Relaxed point defects in ScMg11Zn (C2/m)

Each is one defect in a periodic cell, named by the atoms that it adds and removes. Nearby atoms may have rearranged, and its site needn't be the most stable one. Unless it was free, the lattice is the bulk crystal's, which may come from another functional.

One interstitial H atom (HMg11ScZn), relaxed in r2SCAN with the lattice free:
14
Lattice="5.73 0.013 0.0542 -2.7105 -0.0188 7.039 14.3085 -7.097 0.1488" pbc="T T T"
Mg 12.852 -3.526 0.132
Mg 11.361 -5.645 1.556
Mg 2.804 -1.444 1.554
Mg 8.583 -4.648 2.539
Mg 5.715 -2.34 2.491
Zn 15.705 -7.039 3.639
Mg 12.84 -7.042 3.695
Mg 11.481 -4.553 4.611
Mg 8.629 -2.414 4.608
H 3.964 -0.864 5.426
Mg 14.454 -5.532 5.622
Mg 5.889 -1.386 5.603
Sc 17.296 -7.065 7.112
Mg 7.267 -3.513 7.103
